Relaxed structures from a DFT study of Al in place of Hf at the 180° domain wall on (100) in polar orthorhombic (Pca21) Hf0.5Zr0.5O2

They can include metastable forms and reference structures, such as a clean host or a free molecule. Learned potentials proposed many of the starting structures, and made any amorphous part.

The defect with the wall at one place (AlHf31O128Zr32, charge -1), relaxed in r2SCAN+rVV10:
192
Lattice="5.0629 5.039 0 -5.0629 5.039 0 0.1845 -0.3159 42.0486" pbc="T T T"
O -1.276 3.888 0.123
O 3.787 3.888 0.123
O -3.855 6.12 0.482
O 1.208 6.12 0.482
Hf -0.195 2.431 1.14
Hf -0.195 7.47 1.14
Zr -2.682 4.776 1.456
Zr 2.381 4.776 1.456
O -1.017 5.872 2.123
O 4.046 5.872 2.123
O 1.105 3.39 2.479
O 1.105 8.429 2.479
O -1.422 3.429 2.734
O -1.422 8.468 2.734
O -3.485 5.777 3.207
O 1.578 5.777 3.207
Hf -0.171 4.764 3.773
Hf -0.171 9.803 3.773
Zr 2.381 2.388 4.089
Zr 2.381 7.427 4.089
O -0.887 1.382 4.691
O -0.887 6.421 4.691
O 1.115 3.764 5.123
O 1.115 8.803 5.123
O -1.399 3.761 5.351
O 3.663 3.761 5.351
O -3.405 6.443 5.861
O 1.658 6.443 5.861
Hf -0.145 2.401 6.406
Hf -0.145 7.44 6.406
Zr -2.666 4.754 6.728
Zr 2.397 4.754 6.728
O -0.842 5.752 7.293
O 4.221 5.752 7.293
O 1.14 3.369 7.764
O 1.14 8.408 7.764
O -1.378 3.376 7.975
O -1.378 8.415 7.975
O -3.38 5.723 8.494
O 1.683 5.723 8.494
Hf -0.12 4.722 9.038
Hf -0.12 9.761 9.038
Zr 2.415 2.377 9.362
Zr 2.415 7.416 9.362
O -0.83 1.36 9.921
O -0.83 6.399 9.92
O 1.153 3.743 10.395
O 1.153 8.782 10.394
O -1.359 3.728 10.614
O 3.704 3.728 10.614
O -3.374 6.415 11.099
O 1.689 6.414 11.099
Hf -0.103 2.36 11.673
Hf -0.103 7.399 11.673
Zr -2.635 4.739 11.999
Zr 2.428 4.739 11.999
O -0.855 5.742 12.568
O 4.208 5.742 12.568
O 1.179 3.351 13.014
O 1.179 8.391 13.013
O -1.334 3.343 13.26
O -1.334 8.382 13.26
O -3.47 5.777 13.667
O 1.592 5.776 13.667
Hf -0.051 4.668 14.308
Hf -0.05 9.707 14.309
Zr 2.449 2.335 14.632
Zr 2.448 7.373 14.632
O -1.202 6.011 15.261
O 3.86 6.01 15.261
O -3.702 3.804 15.64
O 1.361 3.806 15.644
O -1.131 3.548 15.896
O -1.131 8.587 15.897
O 1.428 1.337 16.258
O 1.431 6.376 16.26
Zr -2.218 5.014 16.952
Zr 2.848 5.014 16.953
Hf 0.287 2.678 17.268
Hf 0.286 7.715 17.27
O -1.361 1.577 17.854
O -1.369 6.619 17.855
O -3.498 4.013 18.27
O 1.567 4.012 18.28
O -0.945 3.995 18.527
O 4.118 3.993 18.53
O 1.089 6.639 18.949
O 1.092 1.607 18.95
Zr -2.198 2.618 19.585
Zr 2.866 2.619 19.587
Hf -4.735 5.009 19.907
Hf 0.334 4.993 19.904
O -1.449 5.984 20.432
O 3.593 5.974 20.428
O -3.481 3.627 20.895
O 1.588 3.623 20.929
O -0.922 3.613 21.151
O -0.929 8.663 21.152
O 1.062 0.975 21.605
O 1.066 5.998 21.605
Zr -2.19 4.969 22.22
Zr 2.865 4.967 22.232
Hf 0.327 7.655 22.52
Hf 0.35 2.639 22.563
O -1.447 1.618 23.039
O -1.478 6.673 23.047
O -3.479 3.961 23.491
O 1.605 3.983 23.587
O -0.916 3.99 23.79
O 4.14 3.959 23.792
O 1.05 6.637 24.233
O 1.057 1.594 24.266
Zr -2.187 2.596 24.832
Zr 2.892 2.594 24.876
Hf -4.728 4.937 25.156
Hf 0.334 5.03 25.236
O -1.498 5.915 25.669
O 3.544 5.877 25.684
O -3.366 3.723 26.019
O 1.606 3.618 26.22
O -0.91 3.546 26.417
O -0.819 8.532 26.495
O 1.019 0.939 26.88
O 0.982 6.081 26.933
Zr -2.287 4.867 27.444
Zr 2.869 4.888 27.451
Hf 0.296 2.568 27.781
Al 0.119 7.451 27.905
O -1.47 1.53 28.316
O -1.519 6.582 28.292
O -3.613 3.78 28.693
O 1.522 3.912 28.841
O -1.032 3.901 29.037
O 4.055 3.867 29.029
O 1.018 1.483 29.51
O 0.892 6.569 29.511
Zr -2.331 2.493 29.992
Zr 2.821 2.498 30.04
Hf -4.803 4.841 30.331
Hf 0.262 4.862 30.375
O -1.551 5.839 30.936
O 3.492 5.832 30.893
O -3.546 3.508 31.42
O 1.522 3.486 31.451
O -1.004 3.473 31.646
O -0.988 8.517 31.646
O 0.956 0.808 32.138
O 0.983 5.862 32.138
Zr -2.265 4.851 32.657
Zr 2.811 4.855 32.654
Hf 0.28 2.508 32.982
Hf 0.28 7.546 32.995
O -1.535 1.508 33.543
O -1.528 6.546 33.545
O -3.523 3.848 34.068
O 1.543 3.857 34.072
O -0.98 3.862 34.277
O 4.086 3.863 34.275
O 0.998 1.481 34.758
O 0.993 6.522 34.761
Zr -2.235 2.473 35.293
Zr 2.826 2.475 35.292
Hf -4.755 4.826 35.62
Hf 0.308 4.822 35.619
O -1.499 5.824 36.184
O 3.566 5.823 36.183
O -3.499 3.469 36.691
O 1.563 3.466 36.695
O -0.952 3.46 36.918
O -0.952 8.5 36.917
O 1.044 0.802 37.36
O 1.046 5.841 37.359
Zr -2.218 4.841 37.932
Zr 2.845 4.84 37.933
Hf 0.335 2.467 38.252
Hf 0.335 7.505 38.251
O -1.415 1.45 38.841
O -1.414 6.489 38.841
O -3.477 3.798 39.308
O 1.586 3.798 39.31
O -0.941 3.84 39.562
O 4.122 3.84 39.562
O 1.178 1.36 39.929
O 1.178 6.399 39.928
Zr -2.216 2.45 40.567
Zr 2.848 2.451 40.568
Hf -4.704 4.795 40.884
Hf 0.359 4.795 40.885
O -1.047 1.104 41.568
O -1.047 6.143 41.569
O 1.438 3.339 41.919
O 1.438 8.378 41.919

The defect with the wall at one place (AlHf31O128Zr32, charge -1), relaxed in r2SCAN+rVV10:
192
Lattice="5.0629 5.039 0 -5.0629 5.039 0 0.1845 -0.3159 42.0486" pbc="T T T"
O -1.25 3.862 0.132
O 3.813 3.861 0.134
O -3.824 6.113 0.464
O 1.238 6.113 0.464
Hf -0.153 2.433 1.171
Hf -0.153 7.471 1.173
Zr -2.646 4.787 1.478
Zr 2.417 4.788 1.479
O -0.983 5.878 2.119
O 4.083 5.878 2.118
O 1.14 3.412 2.482
O 1.139 8.452 2.483
O -1.383 3.448 2.743
O -1.384 8.49 2.746
O -3.452 5.812 3.196
O 1.613 5.813 3.195
Hf -0.139 4.796 3.801
Hf -0.14 9.839 3.8
Zr 2.413 2.42 4.119
Zr 2.414 7.462 4.12
O -0.85 1.429 4.69
O -0.844 6.47 4.687
O 1.155 3.816 5.124
O 1.152 8.856 5.127
O -1.368 3.814 5.357
O 3.698 3.804 5.362
O -3.371 6.495 5.862
O 1.685 6.495 5.86
Hf -0.106 2.472 6.439
Hf -0.106 7.51 6.428
Zr -2.633 4.819 6.763
Zr 2.443 4.816 6.759
O -0.789 0.777 7.293
O -0.817 5.832 7.293
O 1.183 3.442 7.767
O 1.168 8.485 7.768
O -1.343 3.451 7.975
O -1.338 8.512 8.006
O -3.322 5.801 8.523
O 1.721 5.809 8.48
Hf -0.085 4.827 9.046
Hf -0.083 9.846 9.09
Zr 2.51 2.455 9.428
Zr 2.421 7.5 9.38
O -0.844 1.444 9.915
O -0.719 6.53 9.916
O -3.875 3.832 10.389
O 1.211 3.863 10.381
O -1.342 3.875 10.583
O 3.792 3.743 10.73
O -3.415 6.532 11.107
O 1.694 6.544 11.129
Al 0.054 7.412 11.516
Hf -0.119 2.53 11.64
Zr -2.691 4.85 11.969
Zr 2.466 4.83 11.976
O -0.842 0.9 12.542
O -0.806 6.041 12.491
O 0.997 8.494 12.928
O 1.087 3.51 13.005
O -1.429 3.579 13.2
O 3.544 3.682 13.399
O -3.366 5.838 13.742
O 1.677 5.876 13.757
Hf -0.157 4.99 14.185
Hf 4.905 4.897 14.264
Zr 2.348 7.596 14.544
Zr 2.365 2.559 14.588
O -0.871 1.561 15.151
O -0.866 6.603 15.184
O -3.964 3.922 15.634
O 1.092 3.952 15.636
O -1.429 3.947 15.828
O 3.653 3.926 15.922
O 1.637 1.585 16.393
O 1.666 6.64 16.384
Hf -0.172 2.599 16.854
Hf -0.151 7.617 16.896
Zr -2.684 4.927 17.191
Zr 2.37 4.931 17.202
O -0.864 0.92 17.8
O -0.867 5.943 17.799
O 1.101 3.57 18.278
O 1.108 8.619 18.276
O -1.411 3.572 18.472
O 3.659 3.575 18.504
O -3.387 5.921 19.025
O 1.658 5.929 19.022
Hf -0.156 4.941 19.508
Hf 4.912 4.956 19.505
Zr 2.379 2.592 19.835
Zr 2.38 7.632 19.833
O -0.85 1.596 20.431
O -0.848 6.628 20.431
O -3.945 3.972 20.906
O 1.117 3.974 20.909
O -1.399 3.973 21.107
O 3.666 3.974 21.116
O 1.669 1.629 21.649
O 1.675 6.668 21.646
Hf -0.14 2.62 22.144
Hf -0.139 7.658 22.14
Zr -2.673 4.964 22.464
Zr 2.391 4.963 22.465
O -0.853 0.95 23.067
O -0.854 5.988 23.065
O 1.125 3.606 23.535
O 1.125 8.645 23.533
O -1.386 3.613 23.75
O 3.677 3.613 23.753
O -3.395 5.964 24.249
O 1.666 5.965 24.249
Hf -0.13 4.988 24.778
Hf 4.933 4.987 24.778
Zr -2.664 2.609 25.1
Zr 2.399 2.609 25.1
O -0.884 1.599 25.718
O -0.884 6.637 25.718
O -3.915 3.988 26.151
O 1.147 3.988 26.151
O -1.365 4.003 26.395
O 3.699 4.003 26.397
O 1.568 1.571 26.818
O 1.568 6.61 26.818
Hf -0.084 2.669 27.413
Hf -0.084 7.708 27.414
Zr -2.645 5.005 27.732
Zr 2.418 5.005 27.733
O -1.228 1.328 28.411
O -1.228 6.367 28.411
O 1.331 3.539 28.778
O 1.332 8.578 28.778
O -1.16 3.795 29.032
O 3.903 3.795 29.032
O -3.658 6.002 29.408
O 1.405 6.002 29.408
Zr -2.247 2.326 30.053
Zr -2.248 7.365 30.053
Hf 0.253 4.661 30.374
Hf 0.253 9.7 30.374
O -1.39 5.769 31.005
O 3.673 5.769 31.005
O 1.535 3.333 31.411
O 1.535 8.372 31.411
O -0.978 3.346 31.664
O -0.978 8.385 31.664
O 1.061 0.697 32.097
O 1.061 5.735 32.097
Zr -2.228 4.73 32.687
Zr 2.835 4.73 32.687
Hf 0.304 2.347 33.008
Hf 0.304 7.386 33.008
O -1.481 6.4 33.578
O 3.582 6.4 33.578
O -3.505 3.717 34.054
O 1.558 3.717 34.054
O -0.955 3.728 34.288
O 4.108 3.728 34.288
O 1.044 1.343 34.74
O 1.044 6.382 34.74
Zr -2.216 2.368 35.327
Zr -2.216 7.407 35.327
Hf -4.741 4.714 35.642
Hf 0.322 4.714 35.642
O -1.463 5.728 36.192
O 3.6 5.728 36.192
O -3.483 3.374 36.69
O 1.579 3.374 36.69
O -0.939 3.371 36.931
O -0.939 8.41 36.931
O 1.072 0.724 37.349
O 1.072 5.763 37.349
Zr -2.198 4.762 37.965
Zr 2.865 4.762 37.965
Hf 0.353 2.381 38.277
Hf 0.353 7.42 38.277
O -1.395 1.371 38.85
O -1.395 6.41 38.85
O -3.466 3.733 39.307
O 1.597 3.732 39.307
O -0.924 3.767 39.573
O 4.138 3.767 39.574
O 1.203 1.296 39.919
O 1.204 6.335 39.919
Zr -2.206 2.398 40.603
Zr 2.857 2.398 40.603
Hf -4.695 4.753 40.907
Hf 0.368 4.754 40.907
O -1.017 1.077 41.575
O -1.017 6.116 41.575
O 1.466 3.322 41.921
O 1.467 8.361 41.921

The defect with the wall at one place (AlHf31O128Zr32, charge -1), relaxed in r2SCAN+rVV10:
192
Lattice="5.0629 5.039 0 -5.0629 5.039 0 0.1845 -0.3159 42.0486" pbc="T T T"
O -1.261 3.896 0.123
O 3.802 3.896 0.123
O -3.84 6.13 0.478
O 1.223 6.13 0.478
Hf -0.182 2.44 1.149
Hf -0.182 7.479 1.149
Zr -2.67 4.784 1.466
Zr 2.393 4.784 1.466
O -1.003 5.878 2.118
O 4.06 5.878 2.118
O 1.117 3.397 2.48
O 1.117 8.436 2.479
O -1.409 3.437 2.734
O -1.409 8.476 2.734
O -3.473 5.786 3.204
O 1.59 5.786 3.204
Hf -0.159 4.771 3.783
Hf -0.159 9.81 3.783
Zr 2.393 2.396 4.1
Zr 2.393 7.435 4.1
O -0.873 1.392 4.687
O -0.874 6.431 4.688
O 1.127 3.774 5.124
O 1.127 8.812 5.123
O -1.388 3.768 5.351
O 3.675 3.768 5.351
O -3.394 6.451 5.858
O 1.669 6.45 5.858
Hf -0.134 2.41 6.416
Hf -0.134 7.449 6.415
Zr -2.654 4.763 6.739
Zr 2.408 4.763 6.739
O -0.829 5.759 7.29
O 4.233 5.759 7.29
O 1.151 3.376 7.766
O 1.152 8.415 7.763
O -1.367 3.386 7.976
O -1.367 8.424 7.976
O -3.369 5.732 8.492
O 1.694 5.731 8.492
Hf -0.109 4.729 9.049
Hf -0.108 9.768 9.049
Zr 2.427 2.385 9.374
Zr 2.427 7.422 9.374
O -0.816 1.37 9.918
O -0.82 6.407 9.919
O 1.165 3.753 10.398
O 1.166 8.791 10.391
O -1.347 3.735 10.617
O 3.716 3.736 10.617
O -3.364 6.423 11.098
O 1.7 6.419 11.096
Hf -0.091 2.37 11.684
Hf -0.091 7.407 11.684
Zr 2.44 4.746 12.013
Zr -2.621 4.75 12.009
O -0.842 5.75 12.569
O 4.217 5.752 12.565
O 1.191 3.358 13.021
O 1.194 8.4 13.002
O -1.319 3.355 13.264
O -1.321 8.39 13.266
O -3.457 5.788 13.668
O 1.6 5.786 13.667
Hf -0.037 4.674 14.325
Hf -0.036 9.713 14.317
Zr 2.47 7.375 14.638
Zr 2.458 2.342 14.652
O -1.177 6.028 15.271
O 3.874 6.012 15.262
O -3.693 3.801 15.613
O 1.373 3.818 15.654
O -1.115 3.553 15.909
O -1.125 8.598 15.909
O 1.447 1.35 16.269
O 1.456 6.38 16.263
Zr -2.201 5.018 16.97
Zr 2.855 5.016 16.978
Hf 0.313 2.697 17.305
Hf 0.287 7.706 17.254
O -1.323 1.562 17.873
O -1.359 6.619 17.881
O -3.503 4.003 18.201
O 1.589 4.02 18.301
O -0.93 4.008 18.552
O 4.126 3.974 18.554
O 1.103 6.646 18.941
O 1.112 1.61 18.976
Zr -2.196 2.62 19.582
Zr -2.174 7.657 19.628
Hf -4.743 4.995 19.889
Hf 0.322 5.084 19.979
O -1.489 5.961 20.45
O 3.555 5.926 20.46
O -3.374 3.783 20.737
O 1.595 3.671 20.949
O -0.923 3.586 21.173
O -0.825 8.572 21.252
O 1.021 0.994 21.612
O 0.985 6.136 21.666
Zr -2.302 4.905 22.193
Zr 2.862 4.919 22.201
Hf 0.278 2.605 22.528
Al 0.109 7.488 22.653
O -1.523 6.614 23.049
O -1.475 1.56 23.074
O -3.631 3.808 23.43
O 1.504 3.944 23.584
O -1.05 3.936 23.789
O 4.037 3.904 23.784
O 1.011 1.51 24.254
O 0.884 6.598 24.257
Zr -2.346 2.527 24.74
Zr 2.805 2.531 24.789
Hf -4.821 4.878 25.081
Hf 0.246 4.896 25.123
O 3.477 5.868 25.646
O -1.564 5.874 25.688
O -3.564 3.544 26.167
O 1.505 3.521 26.2
O -1.021 3.506 26.392
O -1.005 8.551 26.393
O 0.937 0.843 26.89
O 0.963 5.896 26.891
Zr -2.281 4.885 27.405
Zr 2.794 4.889 27.402
Hf 0.261 2.545 27.732
Hf 0.261 7.582 27.744
O -1.56 1.548 28.287
O -1.553 6.586 28.289
O -3.541 3.884 28.82
O 1.525 3.893 28.826
O -0.996 3.901 29.015
O 4.069 3.902 29.014
O 0.966 1.521 29.517
O 0.961 6.562 29.521
Zr -2.254 2.509 30.036
Zr 2.807 2.511 30.036
Hf -4.779 4.86 30.371
Hf 0.284 4.857 30.37
O -1.544 5.842 30.914
O 3.521 5.841 30.913
O -3.522 3.495 31.45
O 1.54 3.493 31.453
O -0.973 3.483 31.64
O -0.973 8.523 31.64
O 0.986 0.817 32.143
O 0.988 5.856 32.142
Zr -2.238 4.859 32.668
Zr 2.825 4.858 32.669
Hf 0.302 2.513 33.002
Hf 0.302 7.552 33.001
O -1.516 1.518 33.541
O -1.516 6.557 33.541
O -3.501 3.862 34.076
O 1.562 3.863 34.077
O -0.958 3.869 34.273
O 4.105 3.869 34.273
O 1.013 1.491 34.759
O 1.012 6.53 34.759
Zr -2.217 2.483 35.304
Zr 2.846 2.483 35.305
Hf -4.737 4.832 35.63
Hf 0.326 4.832 35.63
O -1.483 5.829 36.179
O 3.58 5.829 36.179
O -3.482 3.473 36.696
O 1.581 3.473 36.696
O -0.935 3.47 36.917
O -0.935 8.508 36.917
O 1.062 0.81 37.357
O 1.062 5.849 37.357
Zr -2.201 4.847 37.944
Zr 2.862 4.847 37.943
Hf 0.351 2.473 38.261
Hf 0.351 7.512 38.261
O -1.401 1.459 38.836
O -1.401 6.498 38.836
O -3.461 3.808 39.31
O 1.602 3.808 39.31
O -0.925 3.847 39.562
O 4.138 3.847 39.562
O 1.194 1.367 39.925
O 1.194 6.406 39.925
Zr -2.202 2.46 40.577
Zr 2.861 2.46 40.577
Hf -4.689 4.804 40.894
Hf 0.374 4.804 40.894
O -1.031 1.114 41.563
O -1.031 6.153 41.563
O 1.453 3.347 41.92
O 1.453 8.386 41.919

The defect with the wall at one place (AlHf31O128Zr32, charge -1), relaxed in r2SCAN+rVV10:
192
Lattice="5.0629 5.039 0 -5.0629 5.039 0 0.1845 -0.3159 42.0486" pbc="T T T"
O -1.268 3.889 0.127
O 3.795 3.889 0.127
O -3.845 6.136 0.468
O 1.218 6.136 0.468
Hf -0.17 2.459 1.154
Hf -0.17 7.498 1.154
Zr -2.661 4.814 1.461
Zr 2.402 4.814 1.461
O -1.002 5.91 2.121
O 4.061 5.91 2.121
O 1.119 3.445 2.48
O 1.12 8.484 2.48
O -1.402 3.479 2.74
O -1.402 8.518 2.74
O -3.468 5.843 3.199
O 1.595 5.843 3.199
Hf -0.159 4.834 3.784
Hf -0.159 9.873 3.784
Zr 2.392 2.456 4.101
Zr 2.392 7.495 4.101
O -0.867 1.464 4.689
O -0.867 6.503 4.689
O 1.131 3.851 5.125
O 1.131 8.889 5.125
O -1.389 3.848 5.352
O 3.674 3.848 5.352
O -3.394 6.535 5.864
O 1.669 6.535 5.864
Hf -0.13 2.508 6.417
Hf -0.13 7.547 6.416
Zr -2.649 4.853 6.742
Zr 2.413 4.852 6.742
O -0.827 0.821 7.29
O -0.827 5.86 7.29
O 1.149 3.485 7.772
O 1.149 8.524 7.771
O -1.365 3.493 7.976
O -1.365 8.532 7.977
O -3.356 5.846 8.501
O 1.706 5.845 8.501
Hf -0.112 4.861 9.048
Hf 4.951 4.861 9.048
Zr 2.427 2.507 9.379
Zr 2.427 7.545 9.379
O -0.801 1.516 9.913
O -0.802 6.555 9.913
O -3.895 3.899 10.4
O 1.168 3.9 10.403
O -1.35 3.888 10.605
O 3.713 3.888 10.606
O -3.347 6.585 11.127
O 1.716 6.583 11.126
Hf -0.09 2.548 11.684
Hf -0.089 7.587 11.685
Zr -2.618 4.891 12.011
Zr 2.444 4.89 12.012
O -0.801 0.869 12.547
O -0.799 5.907 12.549
O 1.181 3.521 13.033
O 1.184 8.562 13.024
O -1.329 3.543 13.249
O -1.33 8.581 13.252
O -3.348 5.897 13.728
O 1.715 5.894 13.729
Hf -0.076 4.909 14.322
Hf 4.988 4.913 14.321
Zr 2.451 2.533 14.649
Zr 2.46 7.568 14.649
O -0.826 1.528 15.206
O -0.838 6.561 15.206
O -3.855 3.921 15.631
O 1.206 3.924 15.654
O -1.305 3.925 15.903
O 3.755 3.926 15.905
O 1.621 1.504 16.301
O 1.612 6.529 16.292
Hf -0.017 2.615 16.98
Hf -0.024 7.643 16.953
Zr 2.472 4.941 17.283
Zr -2.581 4.952 17.278
O -1.175 1.264 17.906
O -1.177 6.317 17.925
O 1.369 8.533 18.225
O 1.38 3.498 18.294
O -1.107 3.746 18.541
O 3.94 3.726 18.557
O -3.626 5.971 18.882
O 1.438 5.978 18.873
Zr -2.213 2.29 19.592
Zr -2.212 7.314 19.622
Hf 0.284 9.654 19.893
Hf 0.284 4.71 19.951
O -1.414 5.692 20.497
O 3.663 5.678 20.52
O -3.357 3.471 20.75
O 1.612 3.378 20.925
O -0.911 3.296 21.171
O -0.807 8.275 21.259
O -3.987 5.776 21.556
O 1.032 5.856 21.611
Zr -2.288 4.645 22.189
Zr 2.855 4.66 22.192
Hf 0.279 2.3 22.518
Al 0.142 7.187 22.61
O 3.596 6.333 23.09
O -1.49 6.353 23.061
O 1.414 8.589 23.413
O 1.481 3.673 23.555
O -1.061 3.684 23.785
O -1.061 8.73 23.795
O 1.036 1.241 24.229
O 0.914 6.331 24.219
Zr -2.354 2.295 24.737
Zr -2.26 7.342 24.777
Hf 0.236 4.657 25.109
Hf 0.23 9.679 25.075
O -1.549 5.662 25.688
O 3.493 5.663 25.659
O 1.502 3.31 26.185
O 1.495 8.368 26.157
O -1.027 3.299 26.394
O -1.013 8.338 26.393
O 0.939 0.642 26.879
O 0.963 5.695 26.874
Zr -2.283 4.692 27.399
Zr 2.791 4.695 27.396
Hf 0.257 2.341 27.725
Hf 0.258 7.378 27.738
O -1.558 6.395 28.291
O 3.498 6.396 28.291
O -3.551 3.701 28.812
O 1.514 3.709 28.816
O -1.002 3.72 29.013
O 4.064 3.72 29.011
O 0.966 1.344 29.512
O 0.961 6.384 29.515
Zr -2.263 2.345 30.032
Zr -2.265 7.386 30.031
Hf -4.79 4.691 30.366
Hf 0.273 4.687 30.365
O -1.545 5.687 30.912
O 3.52 5.686 30.912
O 1.535 3.345 31.449
O 1.535 8.386 31.446
O -0.984 3.335 31.641
O -0.984 8.375 31.64
O 0.976 0.676 32.139
O 0.978 5.715 32.139
Zr -2.244 4.728 32.665
Zr 2.819 4.727 32.666
Hf 0.295 2.376 32.999
Hf 0.295 7.415 32.997
O -1.528 6.432 33.542
O 3.535 6.431 33.542
O -3.514 3.744 34.072
O 1.548 3.745 34.073
O -0.966 3.752 34.273
O 4.097 3.752 34.273
O 1.008 1.378 34.758
O 1.007 6.417 34.758
Zr -2.231 2.384 35.302
Zr -2.23 7.423 35.302
Hf -4.75 4.728 35.629
Hf 0.313 4.728 35.629
O -1.488 5.739 36.18
O 3.575 5.739 36.18
O -3.491 3.388 36.694
O 1.572 3.388 36.695
O -0.948 3.385 36.92
O -0.948 8.424 36.919
O 1.048 0.732 37.358
O 1.049 5.771 37.358
Zr -2.209 4.779 37.943
Zr 2.853 4.779 37.943
Hf 0.342 2.402 38.261
Hf 0.342 7.441 38.261
O -1.413 1.394 38.846
O -1.413 6.433 38.846
O -3.478 3.757 39.306
O 1.585 3.758 39.306
O -0.937 3.791 39.565
O 4.126 3.791 39.565
O 1.184 1.326 39.925
O 1.184 6.365 39.925
Zr -2.219 2.421 40.583
Zr 2.844 2.421 40.584
Hf -4.711 4.776 40.891
Hf 0.352 4.776 40.891
O -1.036 1.1 41.578
O -1.036 6.138 41.578
O 1.45 3.347 41.918
O 1.45 8.386 41.918

The defect with the wall at one place (AlHf31O128Zr32, charge -1), relaxed in r2SCAN+rVV10:
192
Lattice="5.0629 5.039 0 -5.0629 5.039 0 0.1845 -0.3159 42.0486" pbc="T T T"
O -1.27 3.896 0.124
O 3.793 3.896 0.124
O -3.851 6.127 0.483
O 1.212 6.127 0.483
Hf -0.194 2.437 1.15
Hf -0.194 7.476 1.15
Zr -2.683 4.78 1.468
Zr 2.38 4.78 1.468
O -1.017 5.875 2.119
O 4.046 5.875 2.119
O 1.101 3.396 2.484
O 1.101 8.435 2.484
O -1.426 3.434 2.736
O -1.426 8.473 2.736
O -3.487 5.783 3.21
O 1.576 5.783 3.21
Hf -0.178 4.772 3.784
Hf -0.178 9.811 3.784
Zr 2.372 2.397 4.103
Zr 2.372 7.436 4.103
O -0.891 1.395 4.688
O -0.891 6.434 4.688
O 1.104 3.775 5.13
O 1.104 8.814 5.13
O -1.412 3.772 5.352
O 3.651 3.772 5.352
O -3.412 6.455 5.867
O 1.651 6.455 5.867
Hf -0.159 2.413 6.417
Hf -0.159 7.452 6.417
Zr -2.68 4.761 6.743
Zr 2.383 4.761 6.743
O -0.848 5.756 7.288
O 4.215 5.756 7.288
O 1.121 3.378 7.774
O 1.122 8.417 7.774
O -1.398 3.383 7.973
O -1.398 8.423 7.973
O -3.386 5.729 8.505
O 1.677 5.729 8.506
Hf -0.14 4.735 9.047
Hf -0.14 9.773 9.047
Zr 2.398 2.389 9.38
Zr 2.397 7.427 9.38
O -0.831 1.388 9.908
O -0.83 6.428 9.907
O 1.132 3.763 10.408
O 1.132 8.802 10.408
O -1.382 3.752 10.6
O 3.681 3.752 10.601
O -3.368 6.444 11.131
O 1.696 6.444 11.133
Hf -0.128 2.388 11.679
Hf -0.128 7.427 11.681
Zr -2.654 4.739 12.013
Zr 2.408 4.739 12.014
O -0.817 5.73 12.536
O 4.243 5.733 12.537
O 1.147 3.348 13.034
O 1.149 8.386 13.033
O -1.369 3.362 13.234
O -1.368 8.403 13.233
O -3.37 5.706 13.748
O 1.698 5.704 13.756
Hf -0.112 4.702 14.32
Hf -0.111 9.746 14.316
Zr 2.418 2.364 14.644
Zr 2.422 7.401 14.645
O -0.828 1.343 15.182
O -0.823 6.385 15.173
O 1.158 3.732 15.659
O 1.157 8.77 15.654
O -1.355 3.708 15.884
O 3.705 3.709 15.886
O -3.377 6.392 16.336
O 1.68 6.399 16.356
Hf -0.097 2.334 16.969
Hf -0.105 7.382 16.951
Zr -2.638 4.723 17.28
Zr 2.431 4.738 17.285
O -0.877 5.735 17.835
O 4.184 5.73 17.839
O 1.18 3.36 18.271
O 1.163 8.391 18.259
O -1.341 3.322 18.533
O -1.332 8.374 18.55
O -3.524 5.846 18.867
O 1.542 5.785 18.927
Hf -0.048 4.632 19.575
Hf -0.017 9.682 19.61
Zr 2.493 2.294 19.895
Zr 2.4 7.352 19.947
O -1.273 5.905 20.503
O 3.783 5.917 20.546
O -3.516 3.956 20.73
O 1.436 3.817 20.904
O -1.073 3.469 21.177
O -0.943 8.5 21.248
O 1.405 1.333 21.505
O 1.364 6.513 21.617
Zr -2.276 4.926 22.188
Zr 2.859 4.931 22.182
Hf 0.267 2.619 22.513
Al 0.187 7.537 22.654
O -1.333 6.534 23.094
O -1.336 1.465 23.151
O -3.614 3.827 23.421
O 1.516 3.936 23.546
O -1.029 3.91 23.793
O 4.061 3.879 23.775
O 1.114 1.466 24.186
O 0.999 6.564 24.244
Zr -2.299 2.51 24.749
Zr -2.214 7.547 24.764
Hf -4.794 4.884 25.06
Hf 0.275 4.901 25.108
O -1.508 5.88 25.702
O 3.538 5.875 25.674
O -3.536 3.545 26.148
O 1.533 3.519 26.168
O -0.993 3.504 26.394
O -0.976 8.543 26.386
O 0.984 0.852 26.861
O 1.002 5.893 26.881
Zr -2.255 4.878 27.399
Zr 2.822 4.875 27.395
Hf 0.286 2.535 27.721
Hf 0.284 7.572 27.731
O -1.526 1.533 28.291
O -1.523 6.575 28.291
O -3.521 3.873 28.808
O 1.545 3.879 28.814
O -0.976 3.892 29.013
O 4.09 3.892 29.01
O 0.994 1.506 29.505
O 0.987 6.55 29.514
Zr -2.234 2.499 30.029
Zr 2.828 2.502 30.03
Hf 0.302 4.85 30.363
Hf -4.761 4.853 30.364
O -1.523 5.835 30.913
O 3.542 5.834 30.912
O -3.506 3.489 31.443
O 1.556 3.486 31.445
O -0.958 3.476 31.637
O -0.958 8.515 31.636
O 1.003 0.812 32.137
O 1.004 5.85 32.139
Zr -2.223 4.851 32.662
Zr 2.839 4.851 32.664
Hf 0.314 2.506 32.997
Hf 0.315 7.544 32.995
O -1.503 1.51 33.539
O -1.503 6.55 33.539
O -3.491 3.856 34.071
O 1.572 3.856 34.072
O -0.947 3.862 34.271
O 4.116 3.862 34.27
O 1.023 1.484 34.757
O 1.023 6.523 34.757
Zr -2.209 2.478 35.3
Zr 2.855 2.478 35.3
Hf -4.729 4.827 35.626
Hf 0.334 4.827 35.627
O -1.476 5.824 36.179
O 3.587 5.824 36.178
O -3.476 3.468 36.693
O 1.587 3.468 36.693
O -0.929 3.465 36.915
O -0.929 8.504 36.915
O 1.065 0.806 37.357
O 1.066 5.845 37.357
Zr -2.197 4.843 37.94
Zr 2.865 4.843 37.94
Hf 0.353 2.468 38.259
Hf 0.353 7.507 38.259
O -1.401 1.457 38.836
O -1.401 6.496 38.836
O -3.462 3.805 39.309
O 1.601 3.806 39.309
O -0.926 3.844 39.561
O 4.137 3.844 39.561
O 1.191 1.365 39.927
O 1.191 6.404 39.927
Zr -2.205 2.46 40.575
Zr 2.858 2.46 40.575
Hf -4.694 4.803 40.894
Hf 0.369 4.803 40.894
O -1.037 1.113 41.562
O -1.037 6.152 41.562
O 1.445 3.344 41.921
O 1.445 8.383 41.921
